Relaxed surfaces of TiAlAg2 (P2/m)

Miller indices refer to the conventional cell with roughly a = 5.0 Å, b = 2.9 Å, c = 14.0 Å, beta = 90.2°. A slab's termination, or an adsorbate's site, needn't be the most stable one. Unless it was free, the lattice is the bulk crystal's, which may come from another functional.

A (001) slab (12 Ag, 6 Al and 6 Ti atoms), relaxed in r2SCAN with the first 12 atoms held:
24
Lattice="2.8739 0 0 0 9.9863 0 0 0 26.3019" pbc="T T F"
Ag 1.437 4.154 6.063
Ag 1.437 9.147 6.063
Ag 0 1.672 6.228
Ag 0 6.665 6.228
Al 1.437 0.927 8.441
Al 1.437 5.92 8.441
Ti 0 3.444 8.454
Ti 0 8.437 8.454
Ti 0 0 10.709
Al 1.437 2.497 10.709
Ti 0 4.993 10.709
Al 1.437 7.49 10.709
Ti 0 1.586 12.927
Ti 0 6.579 12.927
Al 1.437 4.103 13.022
Al 1.437 9.096 13.022
Ag 0 3.275 15.245
Ag 0 8.268 15.245
Ag 1.437 0.786 15.309
Ag 1.437 5.779 15.309
Ag 1.437 2.452 17.641
Ag 1.437 7.446 17.641
Ag 0 4.952 17.686
Ag 0 9.945 17.686

A (001) slab with O added as an adsorbate (36 Ag, 18 Al, 1 O and 18 Ti atoms, net moment 1.6 μB), relaxed in r2SCAN with the first 36 atoms held:
73
Lattice="8.6218 0 0 0 9.9863 0 0 0 26.3019" pbc="T T F"
Ag 0 4.951 6.116
Ag 2.874 4.951 6.116
Ag 5.748 4.951 6.116
Ag 0 9.944 6.116
Ag 2.874 9.944 6.116
Ag 5.748 9.944 6.116
Ag 1.437 2.452 6.155
Ag 4.311 2.452 6.155
Ag 7.185 2.452 6.155
Ag 1.437 7.445 6.155
Ag 4.311 7.445 6.155
Ag 7.185 7.445 6.155
Ag 1.437 0.79 8.491
Ag 4.311 0.79 8.491
Ag 7.185 0.79 8.491
Ag 1.437 5.783 8.491
Ag 4.311 5.783 8.491
Ag 7.185 5.783 8.491
Ag 0 3.278 8.556
Ag 2.874 3.278 8.556
Ag 5.748 3.278 8.556
Ag 0 8.271 8.556
Ag 2.874 8.271 8.556
Ag 5.748 8.271 8.556
Al 1.437 4.104 10.776
Al 4.311 4.104 10.776
Al 7.185 4.104 10.776
Al 1.437 9.097 10.776
Al 4.311 9.097 10.776
Al 7.185 9.097 10.776
Ti 0 1.588 10.869
Ti 2.874 1.588 10.869
Ti 5.748 1.588 10.869
Ti 0 6.582 10.869
Ti 2.874 6.582 10.869
Ti 5.748 6.582 10.869
Ti 0.002 0.01 13.087
Ti 2.874 0.01 13.09
Ti 5.745 0.01 13.087
Al 1.44 2.507 13.11
Al 4.308 2.507 13.11
Al 7.185 2.505 13.099
Ti 2.874 4.986 13.075
Ti 5.75 4.992 13.077
Ti 8.619 4.992 13.077
Al 1.441 7.5 13.089
Al 4.307 7.5 13.089
Al 7.185 7.504 13.092
Ti 5.751 3.429 15.336
Ti 8.619 3.429 15.336
Al 1.441 5.9 15.338
Al 4.307 5.9 15.338
Al 7.185 5.914 15.347
Ti 0.009 8.421 15.337
Ti 2.874 8.42 15.332
Ti 5.739 8.421 15.337
Al 1.447 0.916 15.382
Al 4.301 0.916 15.382
Al 7.185 0.907 15.358
Ti 2.874 3.417 15.359
Ag 2.874 6.64 17.527
Ag 0 6.669 17.548
Ag 5.748 6.669 17.548
Ag 2.874 1.743 17.64
Ag 5.75 1.683 17.553
Ag 8.62 1.683 17.553
Ag 1.425 4.167 17.722
Ag 4.323 4.167 17.722
Ag 7.185 4.161 17.721
Ag 7.185 9.134 17.69
Ag 1.42 9.127 17.75
Ag 4.328 9.127 17.75
O 2.874 0.069 19.014

A (001) slab with O added as an adsorbate (36 Ag, 18 Al, 1 O and 18 Ti atoms, net moment 1.2 μB), relaxed in r2SCAN with the first 36 atoms held:
73
Lattice="8.6218 0 0 0 9.9863 0 0 0 26.3019" pbc="T T F"
Ag 0 4.951 6.116
Ag 2.874 4.951 6.116
Ag 5.748 4.951 6.116
Ag 0 9.944 6.116
Ag 2.874 9.944 6.116
Ag 5.748 9.944 6.116
Ag 1.437 2.452 6.155
Ag 4.311 2.452 6.155
Ag 7.185 2.452 6.155
Ag 1.437 7.445 6.155
Ag 4.311 7.445 6.155
Ag 7.185 7.445 6.155
Ag 1.437 0.79 8.491
Ag 4.311 0.79 8.491
Ag 7.185 0.79 8.491
Ag 1.437 5.783 8.491
Ag 4.311 5.783 8.491
Ag 7.185 5.783 8.491
Ag 0 3.278 8.556
Ag 2.874 3.278 8.556
Ag 5.748 3.278 8.556
Ag 0 8.271 8.556
Ag 2.874 8.271 8.556
Ag 5.748 8.271 8.556
Al 1.437 4.104 10.776
Al 4.311 4.104 10.776
Al 7.185 4.104 10.776
Al 1.437 9.097 10.776
Al 4.311 9.097 10.776
Al 7.185 9.097 10.776
Ti 0 1.588 10.869
Ti 2.874 1.588 10.869
Ti 5.748 1.588 10.869
Ti 0 6.582 10.869
Ti 2.874 6.582 10.869
Ti 5.748 6.582 10.869
Ti 0.001 0.001 13.071
Ti 2.873 0.001 13.071
Al 1.437 2.507 13.082
Al 4.318 2.512 13.096
Al 7.178 2.512 13.096
Ti 0.001 5.004 13.084
Ti 2.873 5.004 13.084
Ti 5.748 5.015 13.107
Al 1.437 7.501 13.095
Al 4.309 7.501 13.109
Al 7.187 7.501 13.109
Ti 5.748 9.983 13.084
Al 1.437 0.913 15.328
Al 4.315 0.92 15.344
Al 7.181 0.92 15.344
Ti 0.02 3.426 15.316
Ti 2.854 3.426 15.316
Ti -0.001 8.432 15.325
Ti 2.875 8.432 15.325
Ti 5.748 3.438 15.364
Al 1.437 5.93 15.375
Al 4.284 5.918 15.395
Al 7.211 5.918 15.395
Ti 5.748 8.417 15.361
Ag 0.006 1.691 17.532
Ag 2.868 1.691 17.532
Ag 5.748 1.693 17.586
Ag 2.916 6.707 17.632
Ag 5.748 6.702 17.589
Ag 8.58 6.707 17.632
Ag 1.437 4.173 17.736
Ag 4.314 4.162 17.707
Ag 7.181 4.162 17.707
Ag 1.437 9.182 17.702
Ag 4.318 9.186 17.717
Ag 7.178 9.186 17.717
O 1.437 5.904 19.016

A (001) slab with O added as an adsorbate (36 Ag, 18 Al, 1 O and 18 Ti atoms, net moment 2 μB), relaxed in r2SCAN with the first 36 atoms held:
73
Lattice="8.6218 0 0 0 9.9863 0 0 0 26.3019" pbc="T T F"
Ag 0 4.951 6.116
Ag 2.874 4.951 6.116
Ag 5.748 4.951 6.116
Ag 0 9.944 6.116
Ag 2.874 9.944 6.116
Ag 5.748 9.944 6.116
Ag 1.437 2.452 6.155
Ag 4.311 2.452 6.155
Ag 7.185 2.452 6.155
Ag 1.437 7.445 6.155
Ag 4.311 7.445 6.155
Ag 7.185 7.445 6.155
Ag 1.437 0.79 8.491
Ag 4.311 0.79 8.491
Ag 7.185 0.79 8.491
Ag 1.437 5.783 8.491
Ag 4.311 5.783 8.491
Ag 7.185 5.783 8.491
Ag 0 3.278 8.556
Ag 2.874 3.278 8.556
Ag 5.748 3.278 8.556
Ag 0 8.271 8.556
Ag 2.874 8.271 8.556
Ag 5.748 8.271 8.556
Al 1.437 4.104 10.776
Al 4.311 4.104 10.776
Al 7.185 4.104 10.776
Al 1.437 9.097 10.776
Al 4.311 9.097 10.776
Al 7.185 9.097 10.776
Ti 0 1.588 10.869
Ti 2.874 1.588 10.869
Ti 5.748 1.588 10.869
Ti 0 6.582 10.869
Ti 2.874 6.582 10.869
Ti 5.748 6.582 10.869
Ti 0 0.007 13.089
Ti 2.872 0.017 13.088
Ti 5.75 0.017 13.088
Al 1.433 2.506 13.114
Al 4.311 2.513 13.098
Al 7.188 2.506 13.114
Ti 0 4.982 13.08
Ti 2.871 4.99 13.082
Ti 5.75 4.99 13.082
Al 1.435 7.499 13.084
Al 4.311 7.503 13.078
Al 7.187 7.499 13.084
Al 4.311 0.927 15.327
Ti 2.871 3.425 15.349
Ti 5.751 3.425 15.349
Al 4.311 5.906 15.329
Ti 0 8.414 15.307
Ti 2.882 8.431 15.317
Ti 5.739 8.431 15.317
Al 1.439 0.884 15.387
Al 7.182 0.884 15.387
Ti 0 3.407 15.368
Al 1.412 5.91 15.364
Al 7.21 5.91 15.364
Ag 2.89 6.613 17.515
Ag 5.731 6.613 17.515
Ag 2.881 1.625 17.556
Ag 5.741 1.625 17.556
Ag 0 1.662 17.569
Ag 0 6.58 17.614
Ag 1.447 4.102 17.745
Ag 4.311 4.098 17.734
Ag 7.175 4.102 17.745
Ag 1.451 9.12 17.73
Ag 4.311 9.104 17.691
Ag 7.171 9.12 17.73
O 0 8.223 19.037
